Relaxed structures from a DFT study of CH3CH2CHCH2 adsorbed on Ir(111)

They can include metastable forms and reference structures, such as a clean host or a free molecule. Learned potentials proposed many of the starting structures, and made any amorphous part.

A slab (C4H8Ir96), relaxed in rev-vdW-DF2 with the first 64 atoms held:
108
Lattice="10.9144 0 0 -5.4572 9.4522 0 0 0 30" pbc="T T F"
Ir 1.364 0.788 6
Ir 4.093 0.788 6
Ir 6.822 0.788 6
Ir 9.55 0.788 6
Ir 0 3.151 6
Ir 2.729 3.151 6
Ir 5.457 3.151 6
Ir 8.186 3.151 6
Ir -1.364 5.514 6
Ir 1.364 5.514 6
Ir 4.093 5.514 6
Ir 6.822 5.514 6
Ir -2.729 7.877 6
Ir 0 7.877 6
Ir 2.729 7.877 6
Ir 5.457 7.877 6
Ir 0 0 8.228
Ir 2.729 0 8.228
Ir 5.457 0 8.228
Ir 8.186 0 8.228
Ir -1.364 2.363 8.228
Ir 1.364 2.363 8.228
Ir 4.093 2.363 8.228
Ir 6.822 2.363 8.228
Ir -2.729 4.726 8.228
Ir 0 4.726 8.228
Ir 2.729 4.726 8.228
Ir 5.457 4.726 8.228
Ir -4.093 7.089 8.228
Ir -1.364 7.089 8.228
Ir 1.364 7.089 8.228
Ir 4.093 7.089 8.228
Ir 0 1.575 10.456
Ir 2.729 1.575 10.456
Ir 5.457 1.575 10.456
Ir 8.186 1.575 10.456
Ir -1.364 3.938 10.456
Ir 1.364 3.938 10.456
Ir 4.093 3.938 10.456
Ir 6.822 3.938 10.456
Ir -2.729 6.301 10.456
Ir 0 6.301 10.456
Ir 2.729 6.301 10.456
Ir 5.457 6.301 10.456
Ir -4.093 8.665 10.456
Ir -1.364 8.665 10.456
Ir 1.364 8.665 10.456
Ir 4.093 8.665 10.456
Ir 1.364 0.788 12.684
Ir 4.093 0.788 12.684
Ir 6.822 0.788 12.684
Ir 9.55 0.788 12.684
Ir 0 3.151 12.684
Ir 2.729 3.151 12.684
Ir 5.457 3.151 12.684
Ir 8.186 3.151 12.684
Ir -1.364 5.514 12.684
Ir 1.364 5.514 12.684
Ir 4.093 5.514 12.684
Ir 6.822 5.514 12.684
Ir -2.729 7.877 12.684
Ir 0 7.877 12.684
Ir 2.729 7.877 12.684
Ir 5.457 7.877 12.684
Ir -0.001 0 14.897
Ir 5.469 0 14.898
Ir 8.195 0.012 14.915
Ir -1.363 2.364 14.92
Ir 1.366 2.364 14.895
Ir 4.103 2.363 14.902
Ir 6.845 2.356 14.913
Ir -2.71 4.71 14.908
Ir -0.005 4.713 14.916
Ir 2.726 4.727 14.898
Ir 5.466 4.722 14.903
Ir -4.088 7.081 14.901
Ir -1.359 7.08 14.899
Ir 1.367 7.088 14.907
Ir 4.092 7.093 14.898
Ir -2.723 9.448 14.897
Ir 0.048 1.543 17.063
Ir 2.744 1.569 17.081
Ir 5.456 1.564 17.08
Ir 1.388 3.93 17.075
Ir 4.097 3.937 17.082
Ir 6.799 3.954 17.065
Ir -2.722 6.301 17.077
Ir 0.009 6.303 17.088
Ir 2.737 6.298 17.081
Ir 5.46 6.303 17.082
Ir -4.078 8.651 17.081
Ir -1.352 8.659 17.079
Ir 1.369 8.659 17.085
Ir 4.11 8.655 17.078
Ir 8.19 1.588 17.19
Ir -1.355 3.926 17.2
C 8.442 2.188 19.231
C -1.511 3.341 19.278
H -0.494 2.987 19.519
H -0.517 6.042 19.537
H 7.445 2.449 19.619
H 8.816 1.277 19.724
H -2.811 4.982 19.849
C -1.894 4.484 20.214
C -0.789 5.502 20.468
H 0.127 5.016 20.839
H -2.168 4.017 21.182
H -1.103 6.261 21.199

A slab (C4H8Ir96), relaxed in rev-vdW-DF2 with the first 64 atoms held:
108
Lattice="10.9144 0 0 -5.4572 9.4522 0 0 0 30" pbc="T T F"
Ir 1.364 0.788 6
Ir 4.093 0.788 6
Ir 6.822 0.788 6
Ir 9.55 0.788 6
Ir 0 3.151 6
Ir 2.729 3.151 6
Ir 5.457 3.151 6
Ir 8.186 3.151 6
Ir -1.364 5.514 6
Ir 1.364 5.514 6
Ir 4.093 5.514 6
Ir 6.822 5.514 6
Ir -2.729 7.877 6
Ir 0 7.877 6
Ir 2.729 7.877 6
Ir 5.457 7.877 6
Ir 0 0 8.228
Ir 2.729 0 8.228
Ir 5.457 0 8.228
Ir 8.186 0 8.228
Ir -1.364 2.363 8.228
Ir 1.364 2.363 8.228
Ir 4.093 2.363 8.228
Ir 6.822 2.363 8.228
Ir -2.729 4.726 8.228
Ir 0 4.726 8.228
Ir 2.729 4.726 8.228
Ir 5.457 4.726 8.228
Ir -4.093 7.089 8.228
Ir -1.364 7.089 8.228
Ir 1.364 7.089 8.228
Ir 4.093 7.089 8.228
Ir 0 1.575 10.456
Ir 2.729 1.575 10.456
Ir 5.457 1.575 10.456
Ir 8.186 1.575 10.456
Ir -1.364 3.938 10.456
Ir 1.364 3.938 10.456
Ir 4.093 3.938 10.456
Ir 6.822 3.938 10.456
Ir -2.729 6.301 10.456
Ir 0 6.301 10.456
Ir 2.729 6.301 10.456
Ir 5.457 6.301 10.456
Ir -4.093 8.665 10.456
Ir -1.364 8.665 10.456
Ir 1.364 8.665 10.456
Ir 4.093 8.665 10.456
Ir 1.364 0.788 12.684
Ir 4.093 0.788 12.684
Ir 6.822 0.788 12.684
Ir 9.55 0.788 12.684
Ir 0 3.151 12.684
Ir 2.729 3.151 12.684
Ir 5.457 3.151 12.684
Ir 8.186 3.151 12.684
Ir -1.364 5.514 12.684
Ir 1.364 5.514 12.684
Ir 4.093 5.514 12.684
Ir 6.822 5.514 12.684
Ir -2.729 7.877 12.684
Ir 0 7.877 12.684
Ir 2.729 7.877 12.684
Ir 5.457 7.877 12.684
Ir 0.002 0.005 14.904
Ir 8.194 0.005 14.901
Ir -1.359 2.383 14.925
Ir 1.362 2.366 14.896
Ir 4.098 2.361 14.897
Ir 6.833 2.365 14.894
Ir -2.714 4.715 14.916
Ir -0.013 4.71 14.929
Ir 2.729 4.724 14.901
Ir 5.463 4.726 14.899
Ir -4.085 7.081 14.905
Ir -1.358 7.077 14.894
Ir 1.365 7.081 14.901
Ir 4.096 7.088 14.895
Ir -2.723 9.45 14.898
Ir 0.004 9.449 14.898
Ir 0.028 1.548 17.071
Ir 2.747 1.566 17.08
Ir 5.468 1.566 17.08
Ir 8.179 1.558 17.071
Ir 1.404 3.93 17.078
Ir 4.107 3.931 17.082
Ir 6.811 3.923 17.073
Ir -2.731 6.314 17.068
Ir 0.027 6.317 17.068
Ir 2.744 6.297 17.081
Ir 5.463 6.298 17.082
Ir -4.077 8.656 17.081
Ir -1.35 8.661 17.08
Ir 1.378 8.659 17.087
Ir 4.105 8.654 17.081
Ir -1.348 3.935 17.36
C -1.489 4.722 19.402
H 0.093 1.696 19.531
C -1.345 3.308 19.462
H 8.655 2.726 19.636
H -2.462 5.183 19.592
H -0.631 5.347 19.674
H 0.777 3.304 19.825
C -0.104 2.671 20.032
C -0.257 2.429 21.538
H 9.803 1.769 21.747
H 0.647 1.955 21.946
H -0.42 3.377 22.072

A slab (C4H8Ir96), relaxed in rev-vdW-DF2 with the first 64 atoms held:
108
Lattice="10.9144 0 0 -5.4572 9.4522 0 0 0 30" pbc="T T F"
Ir 1.364 0.788 6
Ir 4.093 0.788 6
Ir 6.822 0.788 6
Ir 9.55 0.788 6
Ir 0 3.151 6
Ir 2.729 3.151 6
Ir 5.457 3.151 6
Ir 8.186 3.151 6
Ir -1.364 5.514 6
Ir 1.364 5.514 6
Ir 4.093 5.514 6
Ir 6.822 5.514 6
Ir -2.729 7.877 6
Ir 0 7.877 6
Ir 2.729 7.877 6
Ir 5.457 7.877 6
Ir 0 0 8.228
Ir 2.729 0 8.228
Ir 5.457 0 8.228
Ir 8.186 0 8.228
Ir -1.364 2.363 8.228
Ir 1.364 2.363 8.228
Ir 4.093 2.363 8.228
Ir 6.822 2.363 8.228
Ir -2.729 4.726 8.228
Ir 0 4.726 8.228
Ir 2.729 4.726 8.228
Ir 5.457 4.726 8.228
Ir -4.093 7.089 8.228
Ir -1.364 7.089 8.228
Ir 1.364 7.089 8.228
Ir 4.093 7.089 8.228
Ir 0 1.575 10.456
Ir 2.729 1.575 10.456
Ir 5.457 1.575 10.456
Ir 8.186 1.575 10.456
Ir -1.364 3.938 10.456
Ir 1.364 3.938 10.456
Ir 4.093 3.938 10.456
Ir 6.822 3.938 10.456
Ir -2.729 6.301 10.456
Ir 0 6.301 10.456
Ir 2.729 6.301 10.456
Ir 5.457 6.301 10.456
Ir -4.093 8.665 10.456
Ir -1.364 8.665 10.456
Ir 1.364 8.665 10.456
Ir 4.093 8.665 10.456
Ir 1.364 0.788 12.684
Ir 4.093 0.788 12.684
Ir 6.822 0.788 12.684
Ir 9.55 0.788 12.684
Ir 0 3.151 12.684
Ir 2.729 3.151 12.684
Ir 5.457 3.151 12.684
Ir 8.186 3.151 12.684
Ir -1.364 5.514 12.684
Ir 1.364 5.514 12.684
Ir 4.093 5.514 12.684
Ir 6.822 5.514 12.684
Ir -2.729 7.877 12.684
Ir 0 7.877 12.684
Ir 2.729 7.877 12.684
Ir 5.457 7.877 12.684
Ir 2.74 0.004 14.898
Ir -1.361 2.359 14.896
Ir 1.376 2.363 14.897
Ir 4.097 2.376 14.913
Ir 6.821 2.362 14.898
Ir 0.008 4.727 14.897
Ir 2.738 4.726 14.921
Ir 5.443 4.716 14.91
Ir 8.185 4.724 14.901
Ir -1.354 7.091 14.899
Ir 1.377 7.079 14.916
Ir 4.085 7.071 14.915
Ir 6.821 7.082 14.899
Ir 2.732 9.442 14.9
Ir 5.46 9.443 14.9
Ir 0.007 9.451 14.907
Ir 0.01 1.562 17.083
Ir 2.736 1.567 17.077
Ir 5.475 1.567 17.083
Ir 8.198 1.568 17.081
Ir -1.358 3.93 17.08
Ir 1.337 3.913 17.064
Ir 6.845 3.928 17.078
Ir -2.708 6.297 17.08
Ir 0.004 6.293 17.078
Ir 5.505 6.314 17.064
Ir -4.074 8.663 17.083
Ir -1.352 8.661 17.082
Ir 1.378 8.665 17.083
Ir 4.106 8.669 17.08
Ir 4.107 3.941 17.207
Ir 2.751 6.289 17.195
C 3.058 5.748 19.246
C 3.786 4.435 19.285
H 3.122 3.613 19.603
H 2.044 5.715 19.67
H 3.635 6.575 19.688
H 5.706 5.281 19.799
H 5.647 3.515 19.91
C 5.067 4.432 20.11
C 4.761 4.529 21.61
H 4.208 5.45 21.848
H 4.152 3.674 21.942
H 5.691 4.53 22.196

A slab (C4H8Ir96), relaxed in rev-vdW-DF2 with the first 64 atoms held:
108
Lattice="10.9144 0 0 -5.4572 9.4522 0 0 0 30" pbc="T T F"
Ir 1.364 0.788 6
Ir 4.093 0.788 6
Ir 6.822 0.788 6
Ir 9.55 0.788 6
Ir 0 3.151 6
Ir 2.729 3.151 6
Ir 5.457 3.151 6
Ir 8.186 3.151 6
Ir -1.364 5.514 6
Ir 1.364 5.514 6
Ir 4.093 5.514 6
Ir 6.822 5.514 6
Ir -2.729 7.877 6
Ir 0 7.877 6
Ir 2.729 7.877 6
Ir 5.457 7.877 6
Ir 0 0 8.228
Ir 2.729 0 8.228
Ir 5.457 0 8.228
Ir 8.186 0 8.228
Ir -1.364 2.363 8.228
Ir 1.364 2.363 8.228
Ir 4.093 2.363 8.228
Ir 6.822 2.363 8.228
Ir -2.729 4.726 8.228
Ir 0 4.726 8.228
Ir 2.729 4.726 8.228
Ir 5.457 4.726 8.228
Ir -4.093 7.089 8.228
Ir -1.364 7.089 8.228
Ir 1.364 7.089 8.228
Ir 4.093 7.089 8.228
Ir 0 1.575 10.456
Ir 2.729 1.575 10.456
Ir 5.457 1.575 10.456
Ir 8.186 1.575 10.456
Ir -1.364 3.938 10.456
Ir 1.364 3.938 10.456
Ir 4.093 3.938 10.456
Ir 6.822 3.938 10.456
Ir -2.729 6.301 10.456
Ir 0 6.301 10.456
Ir 2.729 6.301 10.456
Ir 5.457 6.301 10.456
Ir -4.093 8.665 10.456
Ir -1.364 8.665 10.456
Ir 1.364 8.665 10.456
Ir 4.093 8.665 10.456
Ir 1.364 0.788 12.684
Ir 4.093 0.788 12.684
Ir 6.822 0.788 12.684
Ir 9.55 0.788 12.684
Ir 0 3.151 12.684
Ir 2.729 3.151 12.684
Ir 5.457 3.151 12.684
Ir 8.186 3.151 12.684
Ir -1.364 5.514 12.684
Ir 1.364 5.514 12.684
Ir 4.093 5.514 12.684
Ir 6.822 5.514 12.684
Ir -2.729 7.877 12.684
Ir 0 7.877 12.684
Ir 2.729 7.877 12.684
Ir 5.457 7.877 12.684
Ir 5.471 0 14.898
Ir 8.191 0.019 14.931
Ir 10.912 0.002 14.892
Ir 1.36 2.359 14.903
Ir 4.102 2.36 14.903
Ir 6.841 2.351 14.922
Ir 9.538 2.353 14.921
Ir -2.723 4.715 14.894
Ir 0.003 4.719 14.896
Ir 2.732 4.725 14.893
Ir 5.464 4.719 14.902
Ir -4.089 7.087 14.899
Ir -1.359 7.087 14.895
Ir 1.372 7.091 14.9
Ir 4.095 7.093 14.902
Ir -2.726 9.449 14.897
Ir 0.039 1.571 17.068
Ir 2.74 1.566 17.081
Ir 5.447 1.566 17.073
Ir 1.38 3.933 17.079
Ir 4.099 3.936 17.082
Ir -1.351 3.956 17.07
Ir 6.831 3.954 17.071
Ir -2.714 6.297 17.079
Ir 0.012 6.293 17.087
Ir 2.744 6.287 17.08
Ir 5.473 6.292 17.083
Ir 1.363 8.642 17.078
Ir 4.12 8.631 17.071
Ir -4.079 8.656 17.082
Ir -1.36 8.652 17.077
Ir 8.204 1.565 17.367
C 8.953 1.308 19.405
H 5.564 1.527 19.46
C 7.685 1.948 19.483
H 1.325 8.687 19.458
H -1.052 1.894 19.569
H 7.7 3.037 19.601
H 9.042 0.257 19.692
C 6.456 1.305 20.094
C 1.074 9.266 20.375
H 0.106 8.885 20.728
H 6.253 1.85 21.036
H 1.841 9.029 21.127

A slab (C4H8Ir96), relaxed in rev-vdW-DF2 with the first 64 atoms held:
108
Lattice="10.9144 0 0 -5.4572 9.4522 0 0 0 30" pbc="T T F"
Ir 1.364 0.788 6
Ir 4.093 0.788 6
Ir 6.822 0.788 6
Ir 9.55 0.788 6
Ir 0 3.151 6
Ir 2.729 3.151 6
Ir 5.457 3.151 6
Ir 8.186 3.151 6
Ir -1.364 5.514 6
Ir 1.364 5.514 6
Ir 4.093 5.514 6
Ir 6.822 5.514 6
Ir -2.729 7.877 6
Ir 0 7.877 6
Ir 2.729 7.877 6
Ir 5.457 7.877 6
Ir 0 0 8.228
Ir 2.729 0 8.228
Ir 5.457 0 8.228
Ir 8.186 0 8.228
Ir -1.364 2.363 8.228
Ir 1.364 2.363 8.228
Ir 4.093 2.363 8.228
Ir 6.822 2.363 8.228
Ir -2.729 4.726 8.228
Ir 0 4.726 8.228
Ir 2.729 4.726 8.228
Ir 5.457 4.726 8.228
Ir -4.093 7.089 8.228
Ir -1.364 7.089 8.228
Ir 1.364 7.089 8.228
Ir 4.093 7.089 8.228
Ir 0 1.575 10.456
Ir 2.729 1.575 10.456
Ir 5.457 1.575 10.456
Ir 8.186 1.575 10.456
Ir -1.364 3.938 10.456
Ir 1.364 3.938 10.456
Ir 4.093 3.938 10.456
Ir 6.822 3.938 10.456
Ir -2.729 6.301 10.456
Ir 0 6.301 10.456
Ir 2.729 6.301 10.456
Ir 5.457 6.301 10.456
Ir -4.093 8.665 10.456
Ir -1.364 8.665 10.456
Ir 1.364 8.665 10.456
Ir 4.093 8.665 10.456
Ir 1.364 0.788 12.684
Ir 4.093 0.788 12.684
Ir 6.822 0.788 12.684
Ir 9.55 0.788 12.684
Ir 0 3.151 12.684
Ir 2.729 3.151 12.684
Ir 5.457 3.151 12.684
Ir 8.186 3.151 12.684
Ir -1.364 5.514 12.684
Ir 1.364 5.514 12.684
Ir 4.093 5.514 12.684
Ir 6.822 5.514 12.684
Ir -2.729 7.877 12.684
Ir 0 7.877 12.684
Ir 2.729 7.877 12.684
Ir 5.457 7.877 12.684
Ir 8.184 0.003 14.898
Ir -1.365 2.362 14.896
Ir 1.371 2.36 14.898
Ir 4.105 2.363 14.899
Ir 6.831 2.375 14.916
Ir -2.728 4.726 14.921
Ir 0.001 4.727 14.897
Ir 2.739 4.726 14.902
Ir 5.48 4.719 14.913
Ir -4.075 7.073 14.91
Ir -1.371 7.075 14.917
Ir 1.362 7.089 14.899
Ir 4.102 7.084 14.904
Ir -5.452 9.445 14.901
Ir -2.722 9.444 14.898
Ir 0.004 9.45 14.904
Ir 0.014 1.565 17.082
Ir 2.743 1.569 17.08
Ir 5.461 1.567 17.086
Ir 8.204 1.563 17.077
Ir -1.314 3.91 17.064
Ir 1.382 3.933 17.082
Ir 4.095 3.927 17.081
Ir 0.019 6.293 17.079
Ir 2.731 6.299 17.082
Ir 5.432 6.316 17.067
Ir -4.082 8.671 17.077
Ir -1.355 8.665 17.085
Ir 1.371 8.661 17.08
Ir 4.097 8.665 17.081
Ir 6.833 3.945 17.188
Ir -2.732 6.292 17.202
C 7.168 4.46 19.243
C -3 5.761 19.283
H -1.954 5.622 19.605
H 7.723 3.606 19.656
H 6.165 4.523 19.691
H 6.189 6.962 19.781
H -3.189 7.835 19.894
C -3.668 6.863 20.097
C -3.598 6.56 21.599
H 6.823 5.606 21.838
H -2.553 6.495 21.937
H -4.094 7.352 22.178
